Relaxed point defects in Hf7TiO16 (P1)

Each is one defect in a periodic cell, named by the atoms that it adds and removes. Nearby atoms may have rearranged, and its site needn't be the most stable one. Unless it was free, the lattice is the bulk crystal's, which may come from another functional.

One Hf vacancy (Hf27O64Ti4, charge -4), loosely relaxed in r2SCAN:
95
Lattice="-7.1295 7.116 0.0012 0.0535 -0.0735 -10.4872 -10.5292 -3.6104 -5.2459" pbc="T T T"
O -10.761 -2.064 -14.444
O -14.28 1.593 -14.432
O -12.528 -0.25 -14.13
O -16.112 3.249 -14.137
O -9.419 -0.037 -13.662
O -13.078 3.585 -13.657
Hf -8.889 -2.012 -13.137
Hf -12.461 1.621 -13.132
Hf -5.239 -1.779 -12.807
Hf -8.696 1.678 -12.81
O -10.749 2.24 -12.277
O -7.237 -1.288 -12.23
O -10.505 -1.932 -11.903
O -10.519 5.19 -11.886
O -14.063 1.705 -11.774
O -7.067 1.685 -11.608
O -8.713 3.543 -11.572
O -12.18 -0.047 -11.461
O -15.809 3.516 -11.521
O -5.118 -0.269 -11.296
O -12.587 3.938 -11.073
O -9.153 0.357 -11.006
O -2.077 0.4 -10.972
Hf -10.596 3.515 -10.574
Hf -6.982 -0.062 -10.494
Hf 0.017 -0.079 -10.497
Hf -7.19 3.289 -10.19
Ti -10.688 -0.08 -10.102
Ti -3.646 -0.102 -10.099
Hf -14.266 3.362 -10.145
O -7.655 -1.788 -9.596
O -4.189 1.745 -9.6
O -11.25 1.785 -9.639
O -7.771 5.325 -9.637
O -10.683 -1.916 -9.31
O -10.809 5.149 -9.239
O -14.352 1.517 -9.133
O -7.272 1.492 -9.077
O -12.5 -0.217 -8.871
O -16.147 3.326 -8.886
O -9.051 3.294 -8.935
O -5.487 -0.243 -8.836
O -2.466 0.016 -8.399
O -9.54 0.056 -8.403
O -13.028 3.566 -8.414
O -5.96 3.561 -8.437
Hf -8.98 -1.909 -7.902
Hf -12.466 1.591 -7.855
Hf -9.006 5.159 -7.911
Hf -5.413 1.586 -7.842
Hf -1.805 1.736 -7.55
Hf -5.338 -1.826 -7.54
Hf -8.813 1.743 -7.503
Hf -5.372 5.265 -7.537
O -7.314 5.855 -7.053
O -7.275 -1.241 -7.001
O -10.803 2.333 -6.995
O -3.744 2.365 -7.014
O -10.598 -1.843 -6.574
O -10.63 5.252 -6.573
O -6.994 1.717 -6.536
O -14.058 1.753 -6.548
O -5.175 0.042 -6.306
O -12.221 0.088 -6.268
O -8.719 3.561 -6.275
O -15.798 3.567 -6.233
O -2.01 0.476 -5.855
O -9.069 0.465 -5.83
O -5.618 4.009 -5.756
O -12.727 4.031 -5.744
Hf -0.059 -0.001 -5.295
Hf -10.565 3.538 -5.251
Hf -7.021 0.015 -5.205
Hf -3.551 3.5 -5.209
Hf -10.721 -0.133 -4.903
Hf -3.696 -0.093 -4.826
Ti -7.175 3.434 -4.756
Ti -14.273 3.49 -4.848
O -7.927 5.422 -4.499
O -7.772 -1.791 -4.418
O -11.276 1.845 -4.373
O -4.006 1.813 -4.396
O -7.392 1.636 -3.999
O -10.812 5.105 -3.923
O -5.562 -0.375 -3.804
O -9.082 3.326 -3.683
O -2.374 0.031 -3.168
O -6.371 3.91 -3.202
Hf -8.955 5.167 -2.684
Hf -2.01 1.79 -2.285
Hf -5.388 5.362 -2.256
O -3.722 2.411 -1.659
O -7.353 5.974 -1.738
O -5.598 4.147 -0.543
Hf -3.628 3.574 -0.064

One Hf vacancy (Hf27O64Ti4, charge -3, atomic moments summing to 0.9 μB), loosely relaxed in r2SCAN:
95
Lattice="-7.1295 7.116 0.0012 0.0535 -0.0735 -10.4872 -10.5292 -3.6104 -5.2459" pbc="T T T"
O -10.757 -2.042 -14.462
O -14.296 1.583 -14.416
O -12.534 -0.257 -14.115
O -16.114 3.247 -14.141
O -9.392 -0.031 -13.683
O -13.069 3.573 -13.667
Hf -8.869 -2.004 -13.16
Hf -12.46 1.612 -13.12
Hf -5.234 -1.789 -12.81
Hf -8.7 1.671 -12.802
O -10.747 2.219 -12.264
O -7.226 -1.285 -12.235
O -10.494 -1.975 -11.941
O -10.509 5.157 -11.916
O -14.065 1.681 -11.751
O -7.059 1.687 -11.602
O -8.71 3.531 -11.564
O -15.787 3.513 -11.525
O -12.167 -0.07 -11.445
O -5.105 -0.279 -11.299
O -12.588 3.931 -11.077
O -9.146 0.354 -11.008
O -2.105 0.419 -10.986
Hf -10.541 -3.562 -10.557
Hf -10.598 3.527 -10.572
Hf -6.974 -0.064 -10.497
Hf -0.012 -0.055 -10.5
Hf -7.192 3.288 -10.174
Ti -3.659 -0.081 -10.094
Ti -10.686 -0.028 -10.086
Hf -14.256 3.364 -10.133
O -7.643 -1.789 -9.592
O -11.254 1.803 -9.622
O -4.194 1.76 -9.583
O -7.77 5.333 -9.64
O -10.663 -1.881 -9.348
O -10.811 5.164 -9.253
O -14.39 1.503 -9.096
O -7.273 1.491 -9.06
O -12.485 -0.188 -8.853
O -16.163 3.345 -8.895
O -9.048 3.309 -8.92
O -5.477 -0.227 -8.833
O -2.448 0.024 -8.413
O -9.538 0.071 -8.4
O -13.034 3.565 -8.407
O -5.946 3.566 -8.436
Hf -8.992 -1.886 -7.903
Hf -9.006 5.192 -7.926
Hf -12.479 1.6 -7.83
Hf -5.407 1.596 -7.832
Hf -5.339 -1.819 -7.549
Hf -8.823 1.737 -7.513
Hf -1.799 1.735 -7.55
Hf -15.924 1.82 -7.467
Hf -5.361 5.274 -7.542
O -7.276 -1.22 -7.005
O -10.8 2.32 -6.987
O -3.735 2.332 -6.974
O -7.301 5.817 -7.028
O -10.626 -1.824 -6.603
O -10.632 5.239 -6.589
O -14.07 1.802 -6.504
O -7 1.764 -6.506
O -12.258 0.091 -6.26
O -5.18 0.053 -6.297
O -8.727 3.555 -6.253
O -15.814 3.59 -6.244
O -1.976 0.404 -5.862
O -9.06 0.476 -5.82
O -5.612 3.937 -5.713
O -12.727 4.039 -5.744
Hf -7.016 -0.008 -5.202
Hf -10.611 3.524 -5.24
Hf -3.527 3.489 -5.19
Hf -10.734 -0.127 -4.922
Ti -7.244 3.321 -4.935
Ti -14.27 3.463 -4.858
Hf -3.678 -0.103 -4.829
O -7.79 5.33 -4.492
O -7.757 -1.802 -4.43
O -11.316 1.833 -4.376
O -3.897 1.798 -4.322
O -7.322 1.657 -3.991
O -10.776 5.111 -3.941
O -5.545 -0.383 -3.807
O -9.123 3.275 -3.71
O -2.299 -0.016 -3.196
O -6.651 4.064 -3.202
Hf -8.926 5.112 -2.675
Hf -2.067 1.778 -2.315
O -3.761 2.422 -1.66
O -7.368 6.013 -1.724
O -5.619 4.144 -0.589
Hf -3.636 3.576 -0.059

One Ti vacancy (Hf28O64Ti3, charge -4), loosely relaxed in r2SCAN:
95
Lattice="-7.1295 7.116 0.0012 0.0535 -0.0735 -10.4872 -10.5292 -3.6104 -5.2459" pbc="T T T"
O -10.759 -2.117 -14.405
O -12.455 -0.309 -14.159
O -14.364 1.252 -14.198
O -16.183 3.209 -14.129
O -9.588 0.005 -13.563
O -12.913 3.526 -13.571
Hf -8.864 -2.064 -13.203
Hf -12.507 1.628 -13.205
Hf -12.269 -1.841 -12.776
Hf -8.894 1.685 -12.783
Hf -12.387 5.221 -12.808
O -7.214 -1.309 -12.225
O -10.809 2.247 -12.205
O -10.444 -1.906 -11.828
O -7.032 1.665 -11.783
O -10.553 5.201 -11.847
O -14.026 1.718 -11.696
O -15.785 3.492 -11.564
O -5.115 -0.021 -11.474
O -8.768 3.498 -11.504
O -12.182 -0.093 -11.436
O -9.113 0.404 -10.953
O -2.084 0.429 -11
O -5.555 3.995 -11.036
O -12.591 4.059 -10.993
Hf -10.526 -3.616 -10.549
Hf -14.051 -0.093 -10.483
Hf -6.986 -0.114 -10.489
Hf -10.636 3.517 -10.506
Hf -14.26 3.335 -10.166
Ti -10.655 -0.104 -10.067
Ti -3.619 -0.057 -10.07
Hf -7.22 3.382 -10.139
O -7.696 -1.798 -9.608
O -11.257 1.736 -9.636
O -4.194 1.789 -9.628
O -7.776 5.347 -9.643
O -10.725 -1.97 -9.195
O -14.339 1.503 -9.164
O -7.294 1.507 -9.171
O -10.799 5.187 -9.209
O -16.14 3.271 -8.99
O -12.558 -0.266 -8.867
O -5.486 -0.227 -8.916
O -9.089 3.324 -8.898
O -9.564 0.033 -8.385
O -2.485 0.081 -8.413
O -13.031 3.54 -8.442
O -6.097 3.558 -8.374
Hf -8.94 -2.01 -7.876
Hf -5.426 1.596 -7.878
Hf -8.99 5.203 -7.912
Hf -12.496 1.584 -7.849
Hf -5.32 5.289 -7.594
Hf -8.839 1.747 -7.529
Hf -15.904 1.753 -7.524
Hf -12.441 5.242 -7.477
O -7.266 -1.209 -7.047
O -10.801 2.306 -7.027
O -3.757 2.34 -6.991
O -7.353 5.885 -7
O -14.101 1.592 -6.633
O -7.005 1.743 -6.573
O -10.557 -1.802 -6.508
O -15.905 3.568 -6.463
O -10.491 5.424 -6.54
O -12.25 0.009 -6.259
O -5.191 0.032 -6.306
O -8.729 3.563 -6.241
O -12.483 4.116 -5.874
O -1.981 0.548 -5.787
O -9.077 0.584 -5.816
O -5.65 4.023 -5.747
Hf -7.106 -0.016 -5.285
Hf -17.547 3.496 -5.262
Hf -10.698 3.528 -5.288
Hf -14.128 0.044 -5.237
Hf -10.68 -0.189 -4.882
Hf -3.65 -0.153 -4.935
Ti -7.22 3.492 -4.872
O -8.036 -1.452 -4.396
O -11.261 1.807 -4.387
O -4.217 1.822 -4.367
O -7.776 5.339 -4.409
O -7.283 1.634 -3.968
O -10.813 5.155 -3.937
O -5.525 -0.208 -3.668
O -9.069 3.335 -3.626
O -2.397 0.057 -3.183
O -6.079 3.622 -3.168
Hf -5.484 1.656 -2.656
Hf -9.024 5.166 -2.646
Hf -1.862 1.769 -2.272
O -3.801 2.322 -1.766
O -7.387 5.832 -1.725

One Ti vacancy (Hf28O64Ti3, charge -3, atomic moments summing to 0.9 μB), loosely relaxed in r2SCAN:
95
Lattice="-7.1295 7.116 0.0012 0.0535 -0.0735 -10.4872 -10.5292 -3.6104 -5.2459" pbc="T T T"
O -10.78 -2.138 -14.394
O -12.447 -0.31 -14.163
O -14.357 1.25 -14.195
O -16.17 3.213 -14.127
O -9.613 0.006 -13.551
O -12.901 3.521 -13.601
Hf -8.879 -2.063 -13.197
Hf -12.51 1.614 -13.195
Hf -12.275 -1.851 -12.78
Hf -15.844 1.684 -12.842
Hf -8.893 1.673 -12.769
Hf -12.385 5.206 -12.805
O -7.221 -1.312 -12.242
O -10.807 2.247 -12.205
O -10.457 -1.917 -11.821
O -7.029 1.672 -11.781
O -10.554 5.197 -11.848
O -14.024 1.718 -11.691
O -15.788 3.487 -11.553
O -5.122 -0.025 -11.484
O -8.763 3.5 -11.511
O -12.18 -0.096 -11.444
O -9.112 0.395 -10.955
O -2.079 0.428 -10.996
O -12.597 4.045 -10.989
O -5.544 4 -11.035
Hf -14.045 -0.096 -10.482
Hf -7.004 -0.105 -10.509
Hf -10.634 3.515 -10.514
Hf -14.265 3.324 -10.162
Ti -10.661 -0.114 -10.065
Ti -3.614 -0.032 -10.09
Hf -7.218 3.388 -10.143
O -7.668 -1.799 -9.598
O -11.254 1.734 -9.629
O -4.184 1.789 -9.629
O -7.793 5.351 -9.627
O -10.726 -1.982 -9.196
O -7.307 1.517 -9.177
O -10.835 5.193 -9.22
O -14.325 1.498 -9.149
O -16.136 3.265 -8.985
O -12.55 -0.283 -8.88
O -5.502 -0.191 -8.936
O -9.101 3.338 -8.899
O -9.577 0.03 -8.383
O -2.516 0.059 -8.397
O -13.044 3.546 -8.381
O -6.098 3.567 -8.375
Hf -8.947 -2.02 -7.879
Hf -12.479 1.555 -7.852
Hf -5.431 1.627 -7.871
Hf -9 5.209 -7.916
Hf -5.341 -1.79 -7.639
Hf -15.885 1.754 -7.509
Hf -8.853 1.752 -7.542
O -7.268 -1.209 -7.055
O -10.826 2.348 -7.001
O -3.752 2.347 -6.992
O -7.356 5.871 -7.002
O -14.07 1.614 -6.611
O -7.021 1.75 -6.577
O -10.548 -1.816 -6.502
O -15.882 3.567 -6.459
O -10.62 5.332 -6.546
O -12.233 0.002 -6.268
O -5.194 0.053 -6.333
O -8.719 3.579 -6.242
O -2 0.485 -5.808
O -9.092 0.623 -5.816
O -12.417 4.318 -5.794
O -5.631 4.016 -5.749
Hf -7.119 -0.005 -5.297
Hf -0.003 -0.021 -5.303
Hf -17.532 3.491 -5.257
Hf -14.112 0.045 -5.235
Hf -10.555 3.473 -5.222
Hf -10.666 -0.214 -4.879
Hf -3.677 -0.16 -4.931
Ti -7.175 3.493 -4.852
O -8.119 -1.423 -4.431
O -11.27 1.806 -4.397
O -4.217 1.811 -4.366
O -7.762 5.324 -4.398
O -7.274 1.629 -3.962
O -10.781 5.139 -3.94
O -5.531 -0.233 -3.68
O -9.066 3.319 -3.632
O -2.401 0.052 -3.181
O -6.069 3.618 -3.169
Hf -5.478 1.643 -2.652
Hf -9.014 5.17 -2.637
Hf -1.857 1.762 -2.275
O -3.795 2.327 -1.766
O -7.375 5.835 -1.715

One interstitial O atom (Hf28O65Ti4, charge -2), loosely relaxed in r2SCAN:
97
Lattice="-7.1295 7.116 0.0012 0.0535 -0.0735 -10.4872 -10.5292 -3.6104 -5.2459" pbc="T T T"
O -10.664 -2.004 -14.438
O -14.322 1.54 -14.424
O -12.757 -0.381 -14.211
O -16.118 3.243 -14.14
O -13.088 3.54 -13.646
Hf -8.809 -2.021 -13.183
O -10.731 0.363 -13.245
Hf -12.455 1.535 -13.164
Hf -5.234 -1.882 -12.752
Hf -12.258 -1.794 -12.767
Hf -9.122 1.563 -12.74
O -10.939 2.506 -12.196
O -7.187 -1.419 -12.15
O -10.421 -1.972 -11.873
O -7.111 1.586 -11.895
O -14.035 1.651 -11.765
O -10.522 5.271 -11.794
O -15.79 3.45 -11.518
O -8.781 3.472 -11.52
O -5.141 -0.046 -11.446
O -12.242 -0.156 -11.331
O -5.559 3.973 -11.063
O -9.183 0.358 -10.997
O -2.084 0.464 -10.978
O -12.604 4.071 -10.971
Hf -7.021 -0.091 -10.513
Hf -10.639 3.577 -10.459
Hf -7.24 3.405 -10.159
Ti -3.63 -0.053 -10.091
Hf -14.27 3.386 -10.138
Ti -10.726 -0.107 -10.036
O -4.28 1.725 -9.656
O -7.714 -1.781 -9.591
O -11.231 1.758 -9.609
O -7.773 5.363 -9.612
O -10.78 -1.954 -9.248
O -7.337 1.55 -9.249
O -10.831 5.239 -9.179
O -14.331 1.54 -9.14
O -5.562 -0.241 -8.865
O -16.162 3.309 -8.894
O -9.086 3.385 -8.883
O -12.554 -0.224 -8.825
O -9.561 0.013 -8.411
O -2.435 0.102 -8.416
O -13.036 3.583 -8.393
O -5.984 3.563 -8.421
Hf -8.971 -1.952 -7.888
Hf -5.444 1.594 -7.854
Hf -9.017 5.248 -7.882
Hf -12.489 1.606 -7.834
Hf -8.881 1.745 -7.593
Hf -5.341 5.281 -7.562
Hf -5.369 -1.793 -7.506
O -7.328 -1.242 -6.979
O -10.818 2.372 -7.028
O -7.313 5.838 -7.005
O -3.778 2.285 -6.948
O -7.088 1.641 -6.689
O -10.582 -1.92 -6.606
O -14.079 1.723 -6.531
O -10.622 5.313 -6.528
O -12.253 -0.007 -6.254
O -8.706 3.58 -6.253
O -5.255 0.003 -6.221
O -15.805 3.535 -6.236
O -9.174 0.554 -5.859
O -1.995 0.451 -5.828
O -12.696 4.035 -5.781
O -5.628 4 -5.78
Hf -10.537 -3.586 -5.25
Hf -0.022 -0.014 -5.292
Hf -10.597 3.538 -5.279
Hf -7.249 -0.002 -5.184
Hf -3.568 3.507 -5.199
Hf -3.683 -0.147 -4.893
Ti -14.202 3.429 -4.863
Ti -7.197 3.524 -4.913
Hf -10.766 -0.024 -4.765
O -11.5 1.933 -4.519
O -7.604 -1.932 -4.446
O -7.804 5.341 -4.379
O -4.118 1.795 -4.303
O -6.97 1.793 -4.216
O -10.854 5.103 -3.908
O -9.104 3.219 -3.668
O -5.541 -0.207 -3.583
O -8.641 0.004 -3.482
O -2.391 0.001 -3.164
O -6.048 3.69 -3.161
Hf -5.529 1.689 -2.661
Hf -9.009 5.109 -2.638
Hf -1.882 1.751 -2.312
Hf -5.386 5.358 -2.265
O -3.816 2.347 -1.755
O -7.371 5.861 -1.707
Hf -3.624 3.563 -0.029

One interstitial O atom (Hf28O65Ti4, charge -1, atomic moments summing to 0.9 μB), loosely relaxed in r2SCAN:
97
Lattice="-7.1295 7.116 0.0012 0.0535 -0.0735 -10.4872 -10.5292 -3.6104 -5.2459" pbc="T T T"
O -10.637 -1.999 -14.445
O -14.323 1.525 -14.417
O -12.686 -0.368 -14.203
O -16.125 3.209 -14.148
O -13.093 3.522 -13.642
O -10.429 0.398 -13.473
Hf -12.432 1.531 -13.181
Hf -8.818 -2.105 -13.132
Hf -12.279 -1.847 -12.782
Hf -12.37 5.226 -12.75
Hf -9.024 1.667 -12.714
O -10.914 2.444 -12.195
O -7.179 -1.463 -12.112
O -10.441 -1.977 -11.885
O -7.063 1.647 -11.818
O -14.033 1.651 -11.787
O -10.531 5.275 -11.789
O -5.147 -0.052 -11.451
O -15.799 3.449 -11.524
O -8.775 3.505 -11.515
O -12.184 -0.101 -11.439
O -5.573 4.005 -11.055
O -9.179 0.392 -10.981
O -2.094 0.472 -10.989
O -12.59 4.041 -10.983
Hf -14.061 -0.094 -10.486
Hf -7.016 -0.095 -10.491
Hf 0.027 -0.057 -10.488
Hf -3.614 3.499 -10.504
Hf -10.636 3.566 -10.459
Ti -3.639 -0.083 -10.118
Hf -14.271 3.396 -10.143
Hf -7.234 3.378 -10.146
Ti -10.712 -0.075 -10.032
O -4.264 1.728 -9.653
O -7.715 -1.776 -9.57
O -11.245 1.763 -9.608
O -7.78 5.348 -9.616
O -10.778 -1.946 -9.244
O -14.337 1.542 -9.16
O -7.331 1.528 -9.205
O -10.829 5.22 -9.186
O -12.561 -0.224 -8.879
O -5.545 -0.246 -8.871
O -16.164 3.318 -8.899
O -9.083 3.355 -8.875
O -9.576 0.029 -8.377
O -2.429 0.073 -8.433
O -5.977 3.545 -8.423
O -13.04 3.583 -8.399
Hf -8.981 -1.946 -7.877
Hf -12.519 1.613 -7.854
Hf -5.445 1.582 -7.853
Hf -9.018 5.224 -7.882
Hf -8.869 1.747 -7.551
Hf -5.345 5.258 -7.559
Hf -5.374 -1.798 -7.508
O -7.331 -1.229 -6.976
O -10.829 2.327 -7.011
O -3.76 2.278 -6.96
O -7.318 5.827 -6.999
O -10.611 -1.841 -6.575
O -7.073 1.645 -6.65
O -14.105 1.757 -6.531
O -10.629 5.301 -6.531
O -12.343 0.004 -6.312
O -5.255 0.001 -6.225
O -15.833 3.568 -6.244
O -8.725 3.562 -6.239
O -2.002 0.454 -5.826
O -5.622 3.988 -5.775
O -12.716 4.052 -5.779
O -9.142 0.534 -5.743
Hf -0.029 -0.012 -5.283
Hf -10.63 3.525 -5.268
Hf -7.193 -0.015 -5.18
Hf -10.855 -0.098 -4.94
Hf -3.69 -0.144 -4.897
Ti -14.216 3.424 -4.867
Ti -7.196 3.53 -4.908
O -11.574 1.914 -4.552
O -7.629 -1.924 -4.427
O -7.808 5.345 -4.384
O -4.135 1.809 -4.323
O -7.049 1.79 -4.16
O -10.879 5.113 -3.907
O -9.134 3.259 -3.662
O -5.564 -0.199 -3.59
O -8.481 -0.034 -3.222
O -2.412 0.011 -3.173
O -6.077 3.699 -3.159
Hf -5.527 1.704 -2.671
Hf -9.021 5.14 -2.643
Hf -1.908 1.761 -2.337
Hf -5.401 5.373 -2.272
O -3.838 2.357 -1.768
O -7.385 5.902 -1.723

One interstitial Hf atom (Hf29O64Ti4, charge +4), loosely relaxed in r2SCAN:
97
Lattice="-7.1295 7.116 0.0012 0.0535 -0.0735 -10.4872 -10.5292 -3.6104 -5.2459" pbc="T T T"
O -10.714 -2.061 -14.542
O -14.159 1.599 -14.484
O -16.049 3.176 -14.325
O -13.173 3.805 -13.936
O -9.363 -0.012 -13.563
O -12.103 -0.063 -13.433
Hf -8.789 -2.139 -13.315
Hf -12.593 2.054 -13.172
Hf -8.642 1.859 -12.93
Hf -5.264 -1.743 -12.824
O -7.225 -1.299 -12.28
O -10.729 2.039 -12.24
O -10.568 -2.003 -12.114
Hf -10.68 -0.027 -11.926
O -14.117 1.619 -11.848
O -6.974 1.736 -11.798
O -10.584 5.258 -11.791
O -15.802 3.536 -11.684
O -8.775 3.527 -11.595
O -5.154 -0.046 -11.498
O -12.569 3.685 -11.415
O -2.052 0.244 -10.997
O -9.07 0.47 -10.923
O -12.253 -0.202 -10.737
Hf -10.556 -3.577 -10.611
Hf -10.606 3.47 -10.551
Hf -7.076 -0.087 -10.507
Hf -3.881 3.485 -10.386
Hf -14.295 3.356 -10.266
Ti -3.652 -0.308 -10.169
Hf -7.258 3.367 -10.186
O -7.689 -1.798 -9.703
O -7.703 5.296 -9.619
O -11.285 1.888 -9.463
O -3.823 1.675 -9.404
O -10.659 -1.872 -9.348
O -10.882 5.046 -9.261
Ti -10.963 0.01 -9.195
O -14.246 1.562 -9.163
O -7.199 1.549 -9.145
O -5.435 -0.233 -8.987
O -16.134 3.285 -9.042
O -9.039 3.284 -8.918
O -5.635 3.523 -8.69
O -13.094 3.764 -8.617
O -2.494 -0.19 -8.521
O -9.351 0.029 -8.288
O -12.341 0.004 -8.061
Hf -8.925 -2 -7.949
Hf -5.415 1.561 -7.914
Hf -8.984 5.11 -7.906
Hf -2.075 1.54 -7.736
Hf -12.574 2.078 -7.68
Hf -5.305 -1.732 -7.594
Hf -5.413 5.269 -7.645
Hf -8.768 1.771 -7.466
O -7.235 -1.212 -7.069
O -7.304 5.832 -7.074
O -10.743 2.226 -6.901
O -3.773 2.307 -6.916
O -10.583 -1.864 -6.65
O -6.952 1.791 -6.554
O -10.624 5.265 -6.565
O -14.162 1.69 -6.507
O -15.767 3.591 -6.389
O -5.183 0.029 -6.325
O -8.705 3.59 -6.264
O -12.693 3.773 -6.054
O -2.01 0.427 -5.953
O -5.71 4.057 -5.896
O -9.05 0.541 -5.736
O -12.529 -0.362 -5.61
Hf -7.101 -0.013 -5.315
Hf -10.577 3.559 -5.28
Hf -3.767 3.558 -5.24
Ti -14.31 3.391 -5.074
Hf -3.641 -0.109 -4.924
Ti -7.23 3.563 -4.921
Hf -10.768 -0.051 -4.82
O -7.781 -1.766 -4.556
O -7.77 5.391 -4.452
O -4.071 1.845 -4.272
O -11.302 1.939 -4.323
O -7.287 1.693 -3.985
O -10.884 5.168 -3.937
O -5.551 -0.149 -3.72
O -9.056 3.45 -3.7
O -5.954 3.637 -3.349
O -2.411 0.11 -3.193
Hf -5.483 1.681 -2.712
Hf -9.021 5.303 -2.66
Hf -5.397 5.335 -2.387
Hf -2.033 1.732 -1.984
O -7.327 5.921 -1.82
O -3.953 2.335 -1.621
O -5.734 4.115 -0.717
Hf -0.004 -0.001 -0.078

One interstitial Ti atom (Hf28O64Ti5, charge +4), loosely relaxed in r2SCAN:
97
Lattice="-7.1295 7.116 0.0012 0.0535 -0.0735 -10.4872 -10.5292 -3.6104 -5.2459" pbc="T T T"
O -10.75 -2.059 -14.535
O -14.169 1.545 -14.476
O -16.073 3.159 -14.279
O -13.253 3.77 -13.829
O -12.061 -0.091 -13.575
O -9.349 -0.016 -13.578
Hf -8.775 -2.158 -13.278
Hf -12.582 2.001 -13.187
Hf -5.27 -1.755 -12.811
O -7.231 -1.31 -12.236
O -10.719 1.949 -12.23
O -10.535 -1.956 -12.104
Ti -10.643 -0.046 -12.123
O -14.064 1.597 -11.811
O -7.078 1.653 -11.799
O -10.579 5.275 -11.785
O -15.792 3.514 -11.634
O -8.8 3.508 -11.609
O -5.161 -0.025 -11.49
O -12.549 3.703 -11.346
O -12.126 -0.249 -11.025
O -2.072 0.335 -11.043
O -9.306 0.211 -10.868
Hf -7.052 -0.108 -10.487
Hf -10.618 3.473 -10.529
Hf -3.794 3.507 -10.501
Ti -3.623 -0.276 -10.187
Hf -14.279 3.344 -10.212
Hf -7.272 3.363 -10.179
O -7.766 5.299 -9.653
O -7.636 -1.811 -9.632
Ti -10.822 -0.036 -9.453
O -11.277 1.831 -9.488
O -3.818 1.765 -9.44
O -10.891 5.065 -9.261
O -10.767 -1.962 -9.203
O -14.343 1.536 -9.163
O -7.27 1.515 -9.167
O -5.428 -0.207 -8.985
O -16.136 3.314 -9.007
O -9.065 3.29 -8.919
O -5.807 3.536 -8.594
O -12.52 -0.13 -8.541
O -2.481 -0.145 -8.532
O -13.067 3.624 -8.514
O -9.43 0.024 -8.267
Hf -8.945 -2.006 -7.893
Hf -5.42 1.589 -7.907
Hf -8.993 5.127 -7.909
Hf -2.05 1.576 -7.702
Hf -12.57 1.802 -7.721
Hf -5.337 -1.781 -7.613
Hf -5.379 5.244 -7.597
Hf -8.799 1.789 -7.464
O -7.26 -1.205 -7.067
O -7.299 5.82 -7.063
O -10.798 2.266 -6.929
O -3.772 2.326 -6.926
O -10.591 -1.78 -6.58
O -6.972 1.806 -6.566
O -10.643 5.294 -6.585
O -14.214 1.792 -6.535
O -5.213 0.032 -6.337
O -15.834 3.615 -6.346
O -8.723 3.599 -6.275
O -12.448 -0.023 -5.972
O -2.012 0.445 -5.933
O -12.735 3.933 -5.897
O -5.638 4.041 -5.807
O -9.06 0.563 -5.739
Hf -0.032 0.018 -5.355
Hf -7.099 -0.007 -5.316
Hf -10.611 3.575 -5.297
Hf -3.593 3.529 -5.198
Ti -14.32 3.432 -5.061
Hf -10.771 -0.086 -4.897
Hf -3.684 -0.125 -4.949
Ti -7.191 3.552 -4.944
O -7.806 -1.752 -4.536
O -7.758 5.405 -4.449
O -4.162 1.836 -4.319
O -11.278 1.952 -4.326
O -7.292 1.69 -4.012
O -10.923 5.158 -3.931
O -5.575 -0.157 -3.701
O -9.077 3.474 -3.732
O -6.091 3.632 -3.25
O -2.455 0.084 -3.226
Hf -5.498 1.684 -2.689
Hf -9.039 5.293 -2.677
Hf -8.74 1.965 -2.515
Hf -5.454 5.354 -2.385
Hf -1.944 1.734 -2.175
O -7.368 5.945 -1.805
O -3.883 2.326 -1.701
O -5.705 4.054 -0.693
Hf -0.043 0.002 -0.04
